Relaxed point defects in Ga7AlP8 (F-43m)

Each is one defect in a periodic cell, named by the atoms that it adds and removes. Nearby atoms may have rearranged, and its site needn't be the most stable one. Unless it was free, the lattice is the bulk crystal's, which may come from another functional.

Si in place of one Ga atom (Al4Ga27P32Si, charge -1), loosely relaxed in r2SCAN:
64
Lattice="0 10.912 0 -10.912 0 0 0 0 10.912" pbc="T T T"
Ga -8.144 2.679 0.008
Ga -5.452 5.451 0.004
Ga -2.713 8.207 0.005
Ga -10.875 10.905 0.012
Al -5.461 10.889 0.004
Al -0.091 5.342 0.114
P -1.369 1.391 1.322
P -6.801 1.329 1.379
P -9.461 4.06 1.397
P -4.089 4.095 1.361
P -6.82 6.814 1.366
P -1.383 6.857 1.389
P -9.525 9.546 1.378
P -4.072 9.567 1.371
Si -0.638 3.439 2.016
Ga -2.697 0.019 2.749
Ga -5.459 2.74 2.717
Ga -2.766 5.504 2.737
Ga -5.471 8.214 2.728
Ga -0.001 8.203 2.729
Ga -8.22 0.04 2.799
Ga -8.143 5.448 2.777
P -9.618 1.438 4.017
P -4.091 1.366 4.09
P -6.801 4.077 4.128
P -1.368 4.134 4.064
P -9.533 6.828 4.1
P -4.138 6.853 4.111
P -6.821 9.557 4.108
P -1.342 9.562 4.112
Al -10.83 0.03 5.426
Ga -8.221 2.657 5.415
Ga -2.697 2.707 5.436
Ga -2.723 8.191 5.446
Ga -10.875 5.444 5.463
Al -5.461 5.452 5.479
Ga -8.163 8.182 5.478
Ga -5.44 10.902 5.466
P -6.821 1.348 6.811
P -1.342 1.345 6.806
P -9.525 4.078 6.822
P -4.072 4.085 6.8
P -1.35 6.817 6.804
P -9.54 9.532 6.836
P -4.079 9.535 6.833
P -6.825 6.803 6.854
Ga -2.722 0.01 8.177
Ga -5.471 2.728 8.154
Ga -0.001 2.727 8.165
Ga -8.215 5.459 8.221
Ga -2.713 5.45 8.161
Ga -10.902 8.166 8.201
Ga -5.445 8.171 8.196
Ga -8.163 10.89 8.186
P -4.138 1.343 9.516
P -9.534 1.356 9.54
P -1.383 4.066 9.512
P -6.82 4.09 9.553
P -9.622 6.762 9.606
P -4.07 6.813 9.555
P -6.825 9.514 9.565
P -1.351 9.564 9.55
Ga -2.766 2.718 10.864
Ga -8.215 8.147 10.91

Si in place of one Ga atom (Al8Ga55P64Si, charge +1), relaxed in r2SCAN:
128
Lattice="-10.912 0 10.912 0 10.912 10.912 -10.912 10.912 0" pbc="T T T"
Si 0.001 0.001 0
P -1.323 1.323 1.324
P -9.59 9.59 1.323
P -4.082 4.081 1.364
P -6.829 6.828 1.367
P -4.08 1.363 4.081
P -6.817 4.092 4.097
P -1.363 4.081 4.083
P -9.545 6.829 4.083
P -4.089 6.819 4.091
P -12.272 9.549 4.107
P -6.828 9.545 4.084
P -9.543 12.279 4.102
Al -5.455 5.461 5.455
Ga -8.185 8.184 5.462
Al -10.911 10.919 5.468
Ga -13.64 13.639 5.46
P -6.83 1.361 6.831
P -9.549 4.082 6.83
P -4.097 4.093 6.817
P -12.273 6.824 6.824
P -6.821 6.817 6.822
P -1.365 6.829 6.831
P -9.549 9.548 6.818
P -4.083 9.546 6.829
P -15.001 9.551 6.823
P -12.279 12.278 6.823
P -6.823 12.272 6.824
P -9.552 15.001 6.824
Ga -8.185 5.456 8.187
Ga -10.91 8.188 8.187
Ga -5.46 8.184 8.187
Ga -13.636 10.912 8.189
Ga -8.187 10.907 8.188
Ga -16.365 13.638 8.185
Ga -10.914 13.636 8.19
Ga -13.639 16.361 8.185
P -9.543 6.823 9.544
P -4.081 6.829 9.547
P -12.274 9.548 9.55
P -6.818 9.548 9.549
P -15.001 12.28 9.545
P -9.548 12.275 9.549
P -4.1 12.279 9.544
P -12.275 15.005 9.55
P -9.544 17.723 9.546
P -9.588 1.324 9.589
P -12.275 4.106 9.55
P -6.829 4.082 9.55
P -15 6.823 9.552
P -17.718 9.549 9.552
P -1.322 9.59 9.59
P -6.822 15.001 9.552
Al -10.912 5.475 10.911
Ga -13.637 8.188 10.915
Ga -8.186 8.188 10.911
Al -16.355 10.919 10.912
Ga -10.911 10.912 10.912
Al -5.468 10.919 10.91
Ga -19.094 13.642 10.945
Ga -13.634 13.636 10.911
Ga -8.188 13.637 10.914
Ga -16.366 16.368 10.919
Al -10.911 16.362 10.911
Ga -13.642 19.094 10.944
P -9.55 4.107 12.274
P -12.279 6.821 12.279
P -6.823 6.823 12.274
P -15.007 9.549 12.275
P -9.55 9.549 12.275
P -4.106 9.551 12.272
P -17.721 12.278 12.28
P -12.275 12.274 12.276
P -6.822 12.278 12.279
P -15 15.001 12.273
P -9.549 15.006 12.275
P -12.277 17.722 12.278
Ga -13.637 5.456 13.639
Ga -16.362 8.184 13.638
Ga -10.914 8.188 13.637
Ga -19.092 10.94 13.644
Ga -13.636 10.907 13.636
Ga -8.187 10.912 13.636
Ga -21.791 13.642 13.641
Ga -16.36 13.648 13.649
Ga -10.91 13.636 13.635
Ga -5.458 13.638 13.64
Ga -19.089 16.373 13.647
Ga -13.646 16.361 13.647
Ga -8.184 16.361 13.64
Ga -16.373 19.091 13.645
Ga -10.942 19.093 13.645
Ga -13.641 21.789 13.642
P -9.551 6.824 15.001
P -12.275 9.548 15.007
P -6.822 9.551 15.001
P -14.999 12.272 15
P -9.544 12.28 15.001
P -17.729 15.007 15.008
P -12.272 15.001 15.001
P -15.002 17.734 15.003
Ga -13.637 8.184 16.365
Ga -16.367 10.919 16.368
Al -10.912 10.919 16.355
Ga -19.088 13.647 16.376
Ga -13.648 13.648 16.361
Ga -8.183 13.637 16.367
Ga -21.818 16.368 16.368
Al -16.368 16.375 16.368
Ga -10.918 16.368 16.368
Ga -19.09 19.091 16.362
Ga -13.645 19.09 16.374
Ga -16.367 21.819 16.368
P -9.551 9.55 17.717
P -12.279 12.278 17.722
P -15.008 15.008 17.728
P -17.733 17.733 17.734
Ga -13.643 10.94 19.093
Ga -16.374 13.648 19.088
Ga -10.944 13.643 19.095
Ga -19.089 16.36 19.09
Ga -13.646 16.373 19.089
Ga -21.792 19.094 19.093
Ga -16.361 19.09 19.091
Ga -19.094 21.789 19.095
Ga -13.64 13.642 21.794
Ga -16.367 16.368 21.819
Ga -19.092 19.094 21.795

Si in place of one Ga atom (Al4Ga27P32Si, charge -1), relaxed in HSE06:
64
Lattice="0 10.912 0 -10.912 0 0 0 0 10.912" pbc="T T T"
Ga -8.188 2.724 0.003
Al -0.007 5.462 0.006
Al -5.451 10.905 0.006
Si -10.242 0.67 0.708
P -1.386 6.835 1.335
P -4.078 9.526 1.335
P -6.803 1.362 1.361
P -1.388 1.388 1.353
P -9.551 4.109 1.361
P -4.089 4.09 1.355
P -6.822 6.824 1.355
P -9.524 9.524 1.352
Ga -8.187 0.012 2.72
Ga -10.901 2.726 2.72
Ga -5.447 2.723 2.722
Ga -8.19 5.465 2.722
Ga -2.721 5.463 2.719
Ga -5.45 8.191 2.72
Ga -0.021 8.178 2.71
Ga -2.734 10.891 2.71
P -9.555 1.358 4.1
P -4.083 1.361 4.089
P -6.834 4.078 4.089
P -1.358 4.114 4.099
P -9.551 6.829 4.089
P -4.109 6.803 4.082
P -1.363 9.55 4.093
P -6.799 9.554 4.099
Ga -2.721 2.731 5.448
Ga -8.181 8.192 5.448
Ga -2.741 8.171 5.444
Al -10.91 0.003 5.471
Ga -8.201 2.711 5.469
Al -5.471 5.441 5.45
Ga -0.007 5.467 5.47
Ga -5.445 10.905 5.47
P -1.393 1.345 6.819
P -6.836 1.352 6.836
P -9.56 4.076 6.836
P -4.102 4.082 6.81
P -6.831 6.81 6.81
P -1.373 6.826 6.82
P -9.568 9.519 6.819
P -4.086 9.539 6.82
Ga -5.463 2.721 8.184
Ga -0.044 2.705 8.183
Ga -8.191 5.449 8.184
Ga -2.74 5.457 8.171
Ga -5.456 8.172 8.171
Ga -0.085 8.232 8.227
Ga -2.68 10.827 8.227
Ga -8.207 10.868 8.183
P -4.106 1.329 9.515
P -9.583 6.806 9.515
P -4.084 6.828 9.543
P -9.571 1.342 9.553
P -6.809 4.103 9.552
P -1.38 4.093 9.55
P -6.819 9.533 9.55
P -1.242 9.67 9.639
Ga -2.664 8.248 10.814
Ga -2.771 2.709 10.87
Ga -5.443 5.469 10.905
Ga -8.203 8.141 10.87
